Relaxed structures: CdBr2 on SnS

In the stack, the two sheets are strained by up to about 3% to share a cell.

The stack (Br30Cd15S24Sn24), relaxed in r2SCAN+rVV10:
93
Lattice="11.8611 0 0 1.805 17.4173 0 0 0 23.6135" pbc="T T F"
Sn 6.058 2.77 7.01
Sn 11.99 2.77 7.013
Sn 3.396 5.673 7.004
Sn 9.324 5.671 7.012
Sn 6.656 8.573 7.001
Sn 12.596 8.575 7.002
Sn 3.994 11.477 6.992
Sn 9.93 11.478 7.005
Sn 7.262 14.381 7.007
Sn 13.196 14.383 6.999
Sn 4.597 17.284 7.009
Sn 10.53 17.286 7.009
S 0.173 0.136 7.429
S 6.103 0.135 7.418
S 3.438 3.038 7.424
S 9.37 3.037 7.426
S 0.769 5.937 7.395
S 6.705 5.94 7.429
S 4.037 8.844 7.419
S 9.967 8.838 7.378
S 1.369 11.744 7.393
S 7.306 11.744 7.402
S 10.568 14.647 7.391
S 4.643 14.65 7.428
S 3.137 0.132 9.548
S 3.735 5.943 9.544
S 1.076 8.84 9.545
S 6.995 8.838 9.535
S 4.329 11.743 9.526
S 10.275 11.734 9.548
S 1.674 14.646 9.538
S 7.607 14.637 9.547
S 9.07 0.132 9.553
S 0.475 3.04 9.554
S 6.402 3.037 9.551
S 9.668 5.94 9.552
Sn 12.301 5.694 9.934
Sn 9.626 8.593 9.912
Sn 6.949 11.481 9.934
Sn 12.916 11.48 9.931
Sn 10.244 14.371 9.926
Sn 3.098 2.775 9.963
Sn 9.025 2.776 9.963
Sn 6.356 5.678 9.967
Sn 3.705 8.582 9.958
Sn 4.292 14.379 9.962
Sn 7.565 17.274 9.953
Sn 13.497 17.286 9.967
Br 2.272 1.325 13.447
Br 4.218 4.823 13.444
Br 8.18 4.819 13.45
Br 6.166 8.304 13.441
Br 4.149 11.782 13.441
Br 2.138 15.259 13.449
Br 6.103 15.274 13.448
Br 10.186 1.325 13.453
Br 6.234 1.359 13.462
Br 12.119 4.792 13.477
Br 2.195 8.294 13.453
Br 10.127 8.284 13.495
Br 8.126 11.787 13.478
Br 12.037 11.787 13.48
Br 10.038 15.291 13.484
Cd 0.309 0.169 15.031
Cd 4.266 0.169 15.03
Cd 8.214 0.177 15.042
Cd 2.258 3.646 15.032
Cd 10.152 3.649 15.04
Cd 6.207 3.658 15.031
Cd 4.199 7.135 15.027
Cd 8.142 7.13 15.037
Cd 12.107 7.133 15.05
Cd 2.187 10.619 15.035
Cd 6.137 10.617 15.03
Cd 4.128 14.103 15.028
Cd 8.076 14.108 15.045
Cd 12.034 14.109 15.044
Cd 10.089 10.624 15.057
Br 0.287 2.484 16.61
Br 4.237 2.488 16.607
Br 8.194 2.489 16.615
Br 2.231 5.971 16.607
Br 6.179 5.97 16.611
Br 10.133 5.97 16.616
Br 4.171 9.455 16.605
Br 8.117 9.453 16.612
Br 12.084 9.462 16.617
Br 2.162 12.938 16.607
Br 6.109 12.937 16.605
Br 10.067 12.949 16.623
Br 4.103 16.421 16.604
Br 8.05 16.427 16.617
Br 12.012 16.423 16.611
